Relaxed surfaces of Hf6CN2 (P-31m)

Miller indices refer to the conventional cell with roughly a = 5.6 Å, c = 5.2 Å. A slab's termination, or an adsorbate's site, needn't be the most stable one. Unless it was free, the lattice is the bulk crystal's, which may come from another functional.

A (0001) slab (2 C, 12 Hf and 4 N atoms), relaxed in RPBE:
18
Lattice="5.6677 0 0 -2.8338 4.9084 0 0 0 22.8348" pbc="T T F"
Hf 3.777 0 7.536
Hf 0.945 1.638 7.536
Hf -1.888 3.271 7.536
C 0 0 8.781
N 2.834 1.636 8.799
N 0 3.272 8.799
Hf 1.893 0 10.06
Hf -0.946 1.639 10.06
Hf 1.887 3.269 10.06
Hf 3.775 0 12.775
Hf 0.946 1.639 12.775
Hf -1.887 3.269 12.775
N 2.834 1.636 14.036
N 0 3.272 14.036
C 0 0 14.054
Hf 1.891 0 15.299
Hf -0.945 1.638 15.299
Hf 1.888 3.271 15.299

A (0001) slab with N added as an adsorbate (2 C, 12 Hf and 5 N atoms), relaxed in RPBE with the first 9 atoms held:
19
Lattice="5.6677 0 0 -2.8338 4.9084 0 0 0 22.8348" pbc="T T F"
Hf 3.777 0 6.286
Hf 0.945 1.638 6.286
Hf -1.888 3.271 6.286
C 0 0 7.531
N 2.834 1.636 7.549
N 0 3.272 7.549
Hf 1.893 0 8.81
Hf -0.946 1.639 8.81
Hf 1.887 3.269 8.81
Hf -1.889 3.272 11.434
Hf 0.953 1.635 11.53
Hf 0.943 4.901 11.53
N 2.868 1.665 12.794
N -0.04 3.259 12.795
C -2.813 4.874 12.801
Hf -0.987 1.712 14.11
Hf 2.026 3.248 14.125
Hf -0.989 4.779 14.125
N -1.878 3.256 15.202

A (0001) slab (2 C, 12 Hf and 4 N atoms), relaxed in r2SCAN:
18
Lattice="5.6108 0 0 -2.8054 4.8591 0 0 0 22.7595" pbc="T T F"
Hf 3.735 0 7.535
Hf 0.938 1.625 7.535
Hf -1.867 3.234 7.535
C 0 0 8.764
N 2.805 1.62 8.786
N 0 3.239 8.786
Hf 1.876 0 10.04
Hf -0.938 1.625 10.04
Hf 1.867 3.234 10.04
Hf 3.734 0 12.72
Hf 0.938 1.625 12.72
Hf -1.867 3.234 12.72
C 0 0 13.995
N 2.805 1.62 13.973
N 0 3.239 13.973
Hf 1.876 0 15.225
Hf -0.938 1.625 15.225
Hf 1.867 3.234 15.225

A (0001) slab with F added as an adsorbate (6 C, 1 F, 36 Hf and 12 N atoms), relaxed in r2SCAN with the first 27 atoms held:
55
Lattice="0 9.7182 0 -8.4162 4.8591 0 0 0 22.7595" pbc="T T F"
Hf -1.867 3.234 6.285
Hf -4.681 4.859 6.285
Hf -7.478 6.484 6.285
Hf -1.867 6.484 6.285
Hf -4.673 8.094 6.285
Hf -7.487 9.718 6.285
Hf -1.876 9.718 6.285
Hf -4.673 11.343 6.285
Hf -7.478 12.953 6.285
C 0 0 7.514
N -2.805 1.62 7.536
N -5.611 3.239 7.536
N 0 3.239 7.536
C -2.805 4.859 7.514
N -5.611 6.479 7.536
N 0 6.479 7.536
N -2.805 8.099 7.536
C -5.611 9.718 7.514
Hf -0.938 1.625 8.79
Hf -3.744 3.234 8.79
Hf -6.54 4.859 8.79
Hf -0.929 4.859 8.79
Hf -3.744 6.484 8.79
Hf -6.549 8.093 8.79
Hf -0.938 8.093 8.79
Hf -3.734 9.718 8.79
Hf -6.549 11.343 8.79
Hf -1.866 3.232 11.462
Hf -4.684 4.86 11.462
Hf -7.476 6.488 11.461
Hf -1.867 6.485 11.453
Hf -4.675 8.096 11.466
Hf -7.484 9.718 11.466
Hf -1.874 9.72 11.463
Hf -4.67 11.348 11.477
Hf -7.478 12.955 11.463
C -2.808 4.854 12.724
N -2.808 8.106 12.709
C -5.602 9.733 12.741
N -8.408 11.339 12.709
N -2.813 11.339 12.726
N -5.606 12.952 12.726
C -8.406 4.877 12.763
N -5.636 6.48 12.755
N -8.403 8.077 12.755
Hf -0.962 1.621 13.976
Hf -3.737 3.245 13.969
Hf -6.531 4.836 13.976
Hf -0.941 4.877 13.954
Hf -3.722 6.483 13.954
Hf -6.526 8.133 13.985
Hf -0.95 8.073 13.956
Hf -3.73 9.712 13.97
Hf -6.557 11.344 13.97
F -7.488 6.466 15.196

A (0001) slab with F added as an adsorbate (6 C, 1 F, 36 Hf and 12 N atoms), relaxed in r2SCAN with the first 27 atoms held:
55
Lattice="0 9.7182 0 -8.4162 4.8591 0 0 0 22.7595" pbc="T T F"
Hf -1.867 3.234 6.285
Hf -4.681 4.859 6.285
Hf -7.478 6.484 6.285
Hf -1.867 6.484 6.285
Hf -4.673 8.094 6.285
Hf -7.487 9.718 6.285
Hf -1.876 9.718 6.285
Hf -4.673 11.343 6.285
Hf -7.478 12.953 6.285
C 0 0 7.514
N -2.805 1.62 7.536
N -5.611 3.239 7.536
N 0 3.239 7.536
C -2.805 4.859 7.514
N -5.611 6.479 7.536
N 0 6.479 7.536
N -2.805 8.099 7.536
C -5.611 9.718 7.514
Hf -0.938 1.625 8.79
Hf -3.744 3.234 8.79
Hf -6.54 4.859 8.79
Hf -0.929 4.859 8.79
Hf -3.744 6.484 8.79
Hf -6.549 8.093 8.79
Hf -0.938 8.093 8.79
Hf -3.734 9.718 8.79
Hf -6.549 11.343 8.79
Hf -1.867 3.238 11.469
Hf -4.681 4.857 11.478
Hf -7.48 6.485 11.478
Hf -1.875 6.481 11.465
Hf -4.671 8.095 11.478
Hf -7.48 9.713 11.465
Hf -1.873 9.716 11.469
Hf -4.676 11.341 11.469
Hf -7.477 12.961 11.465
N -2.805 1.62 12.68
N -5.605 3.247 12.72
C -8.415 4.87 12.742
C -2.815 4.855 12.742
N -5.611 6.479 12.735
N 0 6.479 12.701
N -8.413 8.089 12.72
N -2.815 8.1 12.72
C -5.602 9.712 12.742
Hf -0.955 1.633 13.997
Hf -3.742 3.215 13.997
Hf -6.545 4.853 13.984
Hf -0.914 4.873 13.953
Hf -3.736 6.482 13.984
Hf -6.551 8.101 13.984
Hf -0.933 8.073 13.953
Hf -3.719 9.729 13.997
Hf -6.569 11.349 13.953
F -2.805 1.62 15.282

A (0001) slab (3 C, 18 Hf and 6 N atoms), relaxed in r2SCAN:
27
Lattice="5.6108 0 0 -2.8054 4.8591 0 0 0 27.9707" pbc="T T F"
Hf 3.734 0 7.539
Hf 0.938 1.625 7.539
Hf -1.867 3.234 7.539
C 0 0 8.754
N 2.805 1.62 8.781
N 0 3.239 8.781
Hf 1.876 0 10.052
Hf -0.938 1.625 10.052
Hf 1.867 3.234 10.052
Hf 3.734 0 12.715
Hf 0.938 1.625 12.715
Hf -1.867 3.234 12.715
C 0 0 13.985
N 2.805 1.62 13.985
N 0 3.239 13.985
Hf 1.877 0 15.256
Hf -0.938 1.625 15.256
Hf 1.867 3.234 15.256
Hf 3.734 0 17.919
Hf 0.938 1.625 17.919
Hf -1.867 3.234 17.919
C 0 0 19.217
N 2.805 1.62 19.19
N 0 3.239 19.19
Hf 1.876 0 20.432
Hf -0.938 1.625 20.432
Hf 1.867 3.234 20.432

A (2-1-11) slab (5 C, 30 Hf and 10 N atoms), relaxed in r2SCAN:
45
Lattice="7.6575 0 0 1.4908 7.511 0 0 0 25.3258" pbc="T T F"
Hf 7.795 2.226 7.622
Hf 3.701 7.212 7.622
C 0.018 0.015 7.684
N 5.62 2.529 7.726
Hf 5.748 4.719 7.665
N 3.575 5.02 7.726
Hf 5.444 0.286 7.992
Hf 3.403 2.794 7.997
Hf 1.341 5.284 7.992
Hf 0.202 0.166 10.004
Hf 5.805 2.67 10.024
Hf 3.749 5.175 10.024
N 5.597 0.403 10.199
C 3.54 2.906 10.212
N 1.485 5.412 10.199
Hf 3.36 0.657 10.371
Hf 1.299 3.168 10.371
Hf 6.909 5.672 10.364
Hf 5.78 0.563 12.427
Hf 3.722 3.056 12.45
Hf 1.677 5.56 12.427
N 3.549 0.813 12.663
N 1.488 3.323 12.663
C 7.093 5.823 12.663
Hf 1.315 1.08 12.876
Hf 6.915 3.573 12.899
Hf 4.851 6.087 12.899
Hf 3.738 0.968 14.955
Hf 1.677 3.478 14.955
Hf 7.276 5.974 14.961
C 1.497 1.229 15.114
N 7.097 3.733 15.127
N 5.043 6.235 15.127
Hf 6.889 1.466 15.301
Hf 4.835 3.969 15.321
Hf 2.779 6.472 15.301
Hf 1.634 1.341 17.329
Hf 7.251 3.849 17.333
Hf 5.187 6.363 17.333
N 7.075 1.607 17.6
C 5.019 4.121 17.642
N 2.953 6.627 17.6
Hf 4.9 1.909 17.704
Hf 2.827 4.434 17.704
Hf 8.438 6.927 17.661

A (3-1-21) slab (6 C, 36 Hf and 12 N atoms), relaxed in r2SCAN:
54
Lattice="7.6575 0 0 -2.6203 10.7114 0 0 0 25.1318" pbc="T T F"
Hf -0.508 8.891 7.637
N 5.058 9.02 7.785
Hf 3.006 9.442 7.842
Hf 1.668 6.577 8.224
C -0.545 6.823 8.243
Hf 4.875 7.038 8.523
Hf 3.686 4.105 8.813
N 1.53 4.415 8.812
Hf -0.671 4.711 9.021
Hf 5.707 1.685 9.301
N 3.568 2.029 9.418
Hf 1.361 2.291 9.576
Hf -2.383 9.879 9.872
C 3.024 10.244 9.892
Hf 0.75 10.528 10.068
Hf -0.332 7.482 10.472
N 5.06 7.765 10.592
Hf 2.81 8.077 10.701
Hf 1.721 5.088 11.014
N -0.546 5.34 11.142
Hf 4.872 5.62 11.269
Hf 3.758 2.619 11.581
C 1.491 2.903 11.685
Hf -0.752 3.198 11.802
Hf 5.778 0.163 12.119
N 3.543 0.461 12.241
Hf 1.329 0.77 12.398
Hf 5.199 8.433 12.733
N 2.985 8.742 12.891
Hf 0.75 9.04 13.013
Hf -0.378 6.005 13.33
C 5.037 6.3 13.447
Hf 2.77 6.583 13.551
Hf 1.656 3.583 13.863
N -0.583 3.862 13.989
Hf 4.807 4.115 14.118
Hf 3.718 1.126 14.43
N 1.468 1.438 14.54
Hf 6.86 1.721 14.66
Hf 3.158 9.387 15.064
C 0.884 9.67 15.24
Hf -1.367 10.035 15.259
Hf 5.167 6.912 15.556
N 2.96 7.174 15.714
Hf 0.821 7.517 15.831
Hf -0.459 4.492 16.111
N 4.998 4.787 16.32
Hf 2.842 5.098 16.319
Hf 1.653 2.165 16.609
C 7.073 2.38 16.889
Hf 4.86 2.626 16.908
N 1.47 0.183 17.347
Hf 0.902 10.473 17.289
Hf 7.036 0.312 17.495

A (10-10) slab (3 C, 18 Hf and 6 N atoms), relaxed in r2SCAN:
27
Lattice="5.2112 0 0 0 5.6108 0 0 0 27.9697" pbc="T T F"
Hf 4.045 1.699 7.548
Hf 1.166 3.912 7.548
N 0 0 7.722
C 0 2.805 9.056
Hf 1.346 0.956 9.155
Hf 3.865 4.655 9.155
N 0 0 10.745
Hf 3.966 1.865 10.754
Hf 1.245 3.746 10.754
Hf 1.284 0.936 12.363
N 0 2.805 12.375
Hf 3.928 4.675 12.363
C 0 0 13.985
Hf 3.94 1.882 13.985
Hf 1.271 3.729 13.985
Hf 1.284 0.936 15.607
N 0 2.805 15.595
Hf 3.928 4.675 15.607
N 0 0 17.224
Hf 3.966 1.865 17.216
Hf 1.245 3.746 17.216
Hf 1.346 0.956 18.814
Hf 3.865 4.655 18.814
C 0 2.805 18.914
N 0 0 20.247
Hf 4.045 1.699 20.422
Hf 1.166 3.912 20.422

A (2-1-12) slab (6 C, 36 Hf and 12 N atoms), relaxed in r2SCAN:
54
Lattice="7.6575 0 0 0 9.7182 0 0 0 25.1498" pbc="T T F"
Hf 7.554 0 7.648
Hf 7.571 3.228 7.659
C 1.472 4.859 7.745
Hf 7.571 6.49 7.659
N 1.47 1.611 7.806
N 1.47 8.107 7.806
Hf 2.917 0 8.197
Hf 2.95 3.224 8.16
Hf 2.95 6.494 8.16
Hf 5.527 1.619 9.46
Hf 5.533 4.859 9.458
Hf 5.527 8.099 9.46
C 7.068 0 9.733
N 7.085 3.24 9.735
N 7.085 6.478 9.735
Hf 1 1.619 10.083
Hf 1.012 4.859 10.059
Hf 1 8.099 10.083
Hf 3.476 0 11.287
Hf 3.471 3.234 11.294
Hf 3.471 6.485 11.294
N 5.029 1.622 11.64
C 5.026 4.859 11.635
N 5.029 8.096 11.64
Hf 6.58 0 11.942
Hf 6.596 3.236 11.917
Hf 6.596 6.482 11.917
Hf 1.423 1.623 13.233
Hf 1.439 4.859 13.208
Hf 1.423 8.095 13.233
C 2.993 0 13.515
N 2.99 3.237 13.51
N 2.99 6.481 13.51
Hf 4.548 1.626 13.856
Hf 4.543 4.859 13.862
Hf 4.548 8.093 13.856
Hf 7.007 0 15.09
Hf 7.018 3.24 15.067
Hf 7.018 6.478 15.067
N 0.934 1.619 15.414
C 0.951 4.859 15.417
N 0.934 8.099 15.414
Hf 2.486 0 15.692
Hf 2.492 3.24 15.69
Hf 2.492 6.478 15.69
Hf 5.069 1.635 16.99
Hf 5.101 4.859 16.953
Hf 5.069 8.083 16.99
N 6.549 3.248 17.344
N 6.549 6.47 17.344
C 6.547 0 17.404
Hf 0.447 1.631 17.491
Hf 0.465 4.859 17.502
Hf 0.447 8.087 17.491

A (10-13) slab (7 C, 42 Hf and 14 N atoms), relaxed in r2SCAN with the first 26 atoms held:
63
Lattice="5.6108 0 0 2.8054 15.4808 0 0 0 27.761" pbc="T T F"
Hf 7.488 13.088 11.535
Hf 0.939 4.61 11.86
C 2.805 8.084 11.971
Hf 4.672 11.558 12.083
Hf 3.734 3.079 12.407
N 5.611 6.559 12.516
Hf 1.867 10.044 12.624
Hf 0.939 1.549 12.954
N 2.805 5.034 13.062
Hf 4.683 8.513 13.171
Hf 3.744 0.035 13.495
C 5.611 3.508 13.607
Hf 1.867 6.982 13.718
Hf 3.734 13.985 14.043
N 2.805 1.983 14.152
Hf 4.672 5.468 14.259
Hf 6.549 12.454 14.59
N 5.611 0.458 14.697
Hf 1.877 3.937 14.807
Hf 3.744 10.94 15.131
C 5.611 14.414 15.243
Hf 4.672 2.406 15.354
Hf 6.539 9.409 15.678
N 2.805 12.888 15.788
Hf 1.867 0.893 15.895
Hf 3.744 7.878 16.226
Hf 3.824 1.274 7.636
Hf 3.716 15.235 8.183
N 3.105 3.018 8.267
Hf 6.554 13.761 8.625
C 5.625 1.722 8.718
Hf 3.739 12.234 9.181
N 2.813 0.265 9.253
Hf 4.653 3.642 9.384
Hf 6.542 10.709 9.719
Hf 1.913 2.239 9.823
N 2.816 14.182 9.838
Hf 3.732 9.191 10.255
C 5.617 12.639 10.335
Hf 4.671 0.633 10.542
Hf 6.53 7.65 10.788
N 2.81 11.123 10.895
Hf 4.705 14.608 11.018
Hf 3.752 6.123 11.381
N 5.613 9.598 11.432
N 5.608 11.372 16.333
Hf 7.472 14.852 16.382
Hf 6.511 6.379 16.738
C 2.799 9.849 16.896
Hf 4.692 13.315 16.974
Hf 3.73 4.861 17.209
N 5.606 8.327 17.412
Hf 7.49 11.792 17.506
Hf 0.881 3.321 17.808
N 2.779 6.801 17.928
Hf 4.681 10.254 18.044
Hf 3.724 1.898 18.244
C 5.592 5.264 18.466
Hf 1.85 8.717 18.58
N 2.763 3.718 18.947
Hf 4.666 7.158 19.149
Hf 1.9 5.66 19.561
Hf 4.537 4.228 20.05

A (10-12) slab (5 C, 30 Hf and 10 N atoms), relaxed in r2SCAN with the first 17 atoms held:
45
Lattice="5.6108 0 0 0 11.0272 0 0 0 26.431" pbc="T T F"
Hf 3.734 4.323 11.324
Hf 4.683 9.81 11.274
N 2.805 6.353 11.682
Hf 1.867 8.377 12.042
Hf 0.939 2.89 12.093
C 0 4.925 12.447
Hf 4.672 6.96 12.802
Hf 3.744 1.474 12.852
N 2.805 3.498 13.213
Hf 0.928 0.041 13.621
Hf 1.877 5.527 13.57
N 0 2.07 13.978
Hf 4.672 4.095 14.338
Hf 3.744 9.635 14.389
C 2.805 0.643 14.743
Hf 1.867 2.678 15.098
Hf 0.939 8.219 15.149
Hf 0.967 0.518 7.69
C 0.172 2.492 8.006
Hf 4.785 4.37 8.335
Hf 3.657 10.044 8.338
N 2.736 0.994 8.725
Hf 0.878 8.641 9.015
Hf 1.97 3.038 9.112
N 5.587 10.66 9.378
Hf 4.619 1.644 9.733
Hf 3.761 7.159 9.849
C 2.783 9.181 10.133
Hf 1.844 0.17 10.61
Hf 0.928 5.738 10.567
N 5.597 7.776 10.921
N 0.016 10.249 15.509
Hf 3.771 6.827 15.818
Hf 4.688 1.272 15.867
N 2.835 8.825 16.27
Hf 1.857 10.855 16.584
Hf 0.983 5.359 16.669
C 0.032 7.38 17.077
Hf 3.636 3.96 17.287
Hf 4.729 9.392 17.416
N 2.858 5.983 17.717
Hf 0.784 2.663 18.067
Hf 1.974 7.97 18.064
N 5.418 4.485 18.368
Hf 4.649 6.438 18.742

A (3-1-22) slab (7 C, 42 Hf and 14 N atoms), relaxed in r2SCAN:
63
Lattice="7.6575 0 0 0.5648 12.3597 0 0 0 25.5298" pbc="T T F"
Hf 0.59 12.175 7.685
N 2.049 0.204 7.869
Hf 4.197 0.246 8.136
Hf 1.914 2.274 8.171
C 4.146 2.411 8.258
Hf 6.378 2.577 8.599
Hf 4.023 4.595 8.618
N 6.179 4.849 8.789
Hf 0.718 5.075 9.106
Hf 6.039 7.01 9.123
N 0.535 7.299 9.266
Hf 2.755 7.488 9.586
Hf 8.088 9.53 9.57
C 2.609 9.701 9.786
Hf 2.433 11.964 10.03
Hf 4.822 9.922 10.079
N 4.68 12.173 10.234
Hf 6.367 0.029 10.487
Hf 3.934 2.119 10.586
N 6.192 2.281 10.78
Hf 0.758 2.49 11.03
Hf 5.971 4.546 11.071
C 0.568 4.733 11.294
Hf 2.805 4.939 11.493
Hf 0.35 6.997 11.551
N 2.615 7.181 11.769
Hf 4.849 7.382 11.98
Hf 2.416 9.42 12.051
N 4.67 9.632 12.252
Hf 6.896 9.833 12.525
Hf 4.502 11.891 12.492
C 6.731 12.078 12.765
Hf 6.002 1.963 13.005
Hf 1.304 12.264 13.038
N 0.571 2.164 13.278
Hf 2.824 2.376 13.479
Hf 0.392 4.414 13.55
N 2.626 4.615 13.76
Hf 4.891 4.799 13.978
Hf 2.435 6.857 14.037
C 4.673 7.064 14.236
Hf 6.927 7.25 14.459
Hf 4.483 9.306 14.499
N 6.707 9.515 14.749
Hf 1.307 9.677 14.944
Hf 6.531 11.767 15.042
N 1.126 11.983 15.295
Hf 0.419 1.874 15.45
Hf 3.372 12.192 15.499
C 2.632 2.095 15.743
Hf 2.486 4.308 15.944
Hf 4.81 2.266 15.96
N 4.706 4.497 16.264
Hf 6.859 4.786 16.406
Hf 4.522 6.721 16.424
N 6.719 6.947 16.74
Hf 1.218 7.201 16.912
Hf 6.52 9.219 16.931
C 1.095 9.385 17.271
Hf 3.327 9.523 17.359
Hf 1.043 11.55 17.394
N 3.191 11.592 17.661
Hf 5.215 11.981 17.845

A (10-12) slab (5 C, 30 Hf and 10 N atoms), relaxed in r2SCAN:
45
Lattice="5.6108 0 0 0 11.0272 0 0 0 26.431" pbc="T T F"
Hf 3.722 1.963 7.693
N 2.988 3.92 8.07
Hf 0.841 0.417 8.346
Hf 1.986 5.725 8.355
C 5.572 2.414 8.66
Hf 3.683 10.047 9.005
Hf 4.775 4.454 9.137
N 2.781 1.034 9.387
Hf 1.833 3.049 9.779
Hf 0.947 8.568 9.84
N 5.591 10.606 10.15
Hf 4.648 1.575 10.603
Hf 3.742 7.128 10.559
C 2.801 9.174 10.896
Hf 1.872 0.188 11.28
Hf 0.974 5.741 11.3
N 0.018 7.771 11.69
Hf 4.676 9.786 12.013
Hf 3.744 4.315 12.102
N 2.826 6.349 12.451
Hf 1.884 8.37 12.821
Hf 0.914 2.895 12.857
C 0 4.925 13.215
Hf 3.727 1.481 13.61
Hf 4.697 6.955 13.574
N 2.784 3.502 13.98
Hf 1.867 5.536 14.329
Hf 0.935 0.064 14.418
N 5.593 2.08 14.741
Hf 4.637 4.11 15.131
Hf 3.739 9.662 15.151
C 2.81 0.677 15.535
Hf 0.962 8.276 15.828
Hf 1.869 2.723 15.872
N 0.02 10.272 16.281
Hf 4.664 1.283 16.591
Hf 3.778 6.802 16.652
N 2.829 8.817 17.044
Hf 0.836 5.397 17.294
Hf 1.928 10.831 17.426
C 0.039 7.437 17.771
Hf 3.625 4.126 18.076
Hf 4.77 9.433 18.085
N 2.622 5.93 18.361
Hf 1.889 7.888 18.738

A (20-23) slab (8 C, 48 Hf and 16 N atoms), relaxed in r2SCAN:
72
Lattice="5.6108 0 0 2.8054 17.9199 0 0 0 26.0293" pbc="T T F"
Hf 6.589 17.699 7.685
N 3.016 1.754 7.804
Hf 2.041 3.599 7.879
Hf 3.772 8.02 8.143
C 2.988 10.014 8.201
Hf 2.009 11.932 8.281
Hf 3.651 16.261 8.543
N 5.581 0.349 8.635
Hf 4.797 2.418 8.813
Hf 6.52 6.609 9.011
N 5.543 8.638 9.098
Hf 4.783 10.723 9.215
Hf 6.557 14.93 9.424
C 5.585 16.979 9.44
Hf 1.841 1.107 9.606
Hf 3.742 5.295 9.845
N 2.791 7.386 9.927
Hf 1.816 9.421 10.025
Hf 3.752 13.587 10.334
N 2.797 15.652 10.441
Hf 7.47 17.698 10.641
Hf 0.975 3.983 10.784
C 5.63 6.039 10.917
Hf 4.678 8.082 11.103
Hf 6.572 12.273 11.22
N 5.635 14.334 11.376
Hf 4.691 16.383 11.484
Hf 3.759 2.694 11.749
N 2.825 4.737 11.848
Hf 1.911 6.799 11.948
Hf 3.757 10.982 12.208
C 2.823 13.027 12.302
Hf 7.496 15.082 12.4
Hf 0.91 1.378 12.683
N 5.613 3.428 12.791
Hf 4.672 5.468 12.891
Hf 6.55 9.686 13.138
N 5.609 11.726 13.238
Hf 4.701 13.776 13.346
Hf 3.726 0.073 13.629
C 2.788 2.127 13.727
Hf 1.853 4.173 13.822
Hf 3.7 8.355 14.082
N 2.786 10.417 14.181
Hf 7.462 12.46 14.281
Hf 3.725 16.691 14.545
N 5.587 0.82 14.654
Hf 4.65 2.881 14.809
Hf 6.544 7.072 14.927
C 5.592 9.115 15.113
Hf 4.635 11.172 15.245
Hf 6.557 15.376 15.389
N 5.619 17.423 15.589
Hf 1.859 1.567 15.695
Hf 3.795 5.733 16.005
N 2.82 7.768 16.102
Hf 1.869 9.859 16.185
Hf 3.77 14.048 16.424
Hf 4.665 0.224 16.605
C 2.831 16.095 16.589
Hf 0.828 4.432 16.814
N 5.679 6.516 16.931
Hf 4.702 8.546 17.018
Hf 6.424 12.736 17.216
N 5.641 14.805 17.394
Hf 4.765 16.814 17.487
Hf 3.602 3.222 17.748
C 2.623 5.14 17.829
Hf 1.839 7.134 17.886
Hf 3.57 11.555 18.15
N 2.595 13.4 18.225
Hf 7.438 15.376 18.344

A (10-12) slab (5 C, 30 Hf and 10 N atoms), relaxed in r2SCAN with the first 16 atoms held:
45
Lattice="5.6108 0 0 0 11.0272 0 0 0 27.1993" pbc="T T F"
N 0 7.78 11.685
Hf 4.683 9.81 12.042
Hf 3.734 4.323 12.093
N 2.805 6.353 12.45
Hf 1.867 8.377 12.81
Hf 0.939 2.89 12.861
C 0 4.925 13.215
Hf 3.744 1.474 13.621
Hf 4.672 6.96 13.57
N 2.805 3.498 13.981
Hf 1.877 5.527 14.338
Hf 0.928 0.041 14.389
N 0 2.07 14.746
Hf 4.672 4.095 15.107
Hf 3.744 9.635 15.157
C 2.805 0.643 15.512
Hf 3.819 1.831 7.64
N 3.097 3.648 8.013
Hf 0.902 0.406 8.397
C 0.008 2.431 8.651
Hf 4.648 4.428 9.027
Hf 3.731 10.04 9.046
N 2.807 1.064 9.389
Hf 1.909 3.103 9.667
Hf 0.907 8.595 9.817
N 0.004 10.621 10.19
Hf 4.664 1.62 10.607
Hf 3.749 7.175 10.627
C 2.796 9.184 10.894
Hf 1.887 0.202 11.302
Hf 0.935 5.748 11.364
Hf 1.882 2.703 15.871
Hf 0.91 8.239 15.893
N 0.013 10.259 16.284
Hf 4.671 1.248 16.576
Hf 3.735 6.81 16.582
N 2.784 8.844 17.011
Hf 0.885 5.379 17.398
Hf 1.879 10.844 17.381
C 5.597 7.401 17.763
Hf 3.73 4.037 18.041
Hf 4.687 9.374 18.168
N 2.771 5.941 18.464
Hf 1.907 7.949 18.796
Hf 4.548 6.604 19.487

A (3-1-22) slab (7 C, 42 Hf and 14 N atoms), relaxed in r2SCAN with the first 24 atoms held:
63
Lattice="7.6575 0 0 0.5648 12.3597 0 0 0 25.278" pbc="T T F"
C 0.565 4.718 10.773
Hf 2.807 4.931 11.043
Hf 0.385 6.968 11.005
N 2.62 7.172 11.273
Hf 4.855 7.384 11.534
Hf 2.441 9.412 11.512
N 4.676 9.625 11.773
Hf 6.911 9.828 12.042
Hf 4.489 11.865 12.003
C 6.731 12.078 12.274
Hf 5.987 1.968 12.506
Hf 1.317 12.29 12.544
N 0.565 2.171 12.774
Hf 2.8 2.384 13.035
Hf 0.385 4.412 13.014
N 2.62 4.625 13.275
Hf 4.855 4.828 13.543
Hf 2.433 6.865 13.505
C 4.676 7.078 13.775
Hf 6.919 7.29 14.045
Hf 4.497 9.327 14.007
N 6.731 9.531 14.275
Hf 1.309 9.744 14.536
Hf 6.552 11.771 14.515
Hf 4.349 0.234 7.712
Hf 1.959 2.156 7.695
C 4.159 2.402 7.766
Hf 3.991 4.565 8.133
Hf 6.345 2.621 8.206
N 6.157 4.819 8.308
Hf 0.735 5.009 8.584
Hf 6.017 6.972 8.65
N 0.54 7.263 8.747
Hf 2.785 7.471 9.078
Hf 8.054 9.429 9.06
C 2.574 9.728 9.21
Hf 2.49 11.994 9.523
Hf 4.818 9.901 9.591
N 4.687 12.161 9.799
Hf 6.331 0.027 10.049
Hf 3.925 2.081 10.095
N 6.198 2.281 10.334
Hf 0.773 2.482 10.537
Hf 5.957 4.54 10.602
N 1.111 11.982 14.745
Hf 0.391 1.875 14.986
Hf 3.361 12.162 14.956
C 2.614 2.124 15.329
Hf 2.48 4.377 15.447
Hf 4.841 2.337 15.705
N 4.725 4.576 15.799
Hf 6.903 4.826 15.946
Hf 4.52 6.78 15.973
N 6.75 6.975 16.297
Hf 1.28 7.256 16.449
Hf 6.556 9.22 16.464
C 1.131 9.432 16.82
Hf 3.316 9.699 16.93
Hf 0.929 11.628 16.892
N 3.137 11.874 17.255
Hf 2.378 1.665 17.419
Hf 5.306 12.12 17.4
N 4.351 1.719 17.667
